Relaxed crystal structures

VWO4 (Pc), relaxed in r2SCAN+U:
{"group": "Pc", "cell": {"a": 5.472, "b": 5.466, "c": 5.619, "beta": 118.5}, "sites": [["V", "2a", 0, 0.1251, 0], ["W", "2a", 0.4961, 0.3623, 0.5289], ["O", "2a", 0.227, 0.134, 0.4408], ["O", "2a", 0.2993, 0.3686, 0.0978], ["O", "2a", 0.7009, 0.3911, 0.9236], ["O", "2a", 0.8077, 0.1207, 0.6152]]}

VWO4 (P2/c), relaxed in r2SCAN+U:
{"group": "P2/c", "cell": {"a": 4.703, "b": 5.74, "c": 4.97, "beta": 89.79}, "sites": [["V", "2f", 0.5, 0.651, 0.25], ["W", "2e", 0, 0.1743, 0.25], ["O", "4g", 0.2156, 0.1071, 0.932], ["O", "4g", 0.2529, 0.3734, 0.3993]]}

Pb2TiVO6 (I4mm), relaxed in r2SCAN+U:
{"group": "I4mm", "cell": {"a": 5.393, "c": 9.279}, "sites": [["Pb", "4b", 0, 0.5, 0], ["V", "2a", 0, 0, 0.2794], ["Ti", "2a", 0, 0, 0.7792], ["O", "2a", 0, 0, 0.1007], ["O", "2a", 0, 0, 0.5931], ["O", "8c", 0.2489, 0.2489, 0.3373]]}

Pb2TiVO6 (P4mm), relaxed in r2SCAN+U:
{"group": "P4mm", "cell": {"a": 5.394, "c": 4.624}, "sites": [["Pb", "2c", 0.5, 0, 0], ["V", "1a", 0, 0, 0.5532], ["Ti", "1b", 0.5, 0.5, 0.562], ["O", "1a", 0, 0, 0.1954], ["O", "1b", 0.5, 0.5, 0.187], ["O", "4d", 0.2478, 0.2478, 0.6731]]}

Pb2TiVO6 (Pmm2), relaxed in r2SCAN+U:
{"group": "Pmm2", "cell": {"a": 7.621, "b": 3.819, "c": 4.629}, "sites": [["Pb", "2f", 0.2513, 0.5, 0], ["V", "1a", 0, 0, 0.5561], ["Ti", "1c", 0.5, 0, 0.5593], ["O", "1a", 0, 0, 0.1992], ["O", "1c", 0.5, 0, 0.1843], ["O", "2e", 0.2485, 0, 0.6735], ["O", "1b", 0, 0.5, 0.6766], ["O", "1d", 0.5, 0.5, 0.6703]]}

Pb2TiVO6 (Ima2), relaxed in r2SCAN+U:
{"group": "Ima2", "cell": {"a": 7.191, "b": 10.125, "c": 7.407}, "sites": [["V", "4b", 0.25, 0.2689, 0.034], ["Ti", "4a", 0, 0, 0.249], ["Pb", "4b", 0.25, 0.7357, 0.0126], ["Pb", "4a", 0, 0, 0.7971], ["O", "4b", 0.25, 0.3172, 0.2538], ["O", "4b", 0.25, 0.9298, 0.2728], ["O", "8c", 0.0659, 0.1244, 0.0662], ["O", "8c", 0.0669, 0.1313, 0.4514]]}
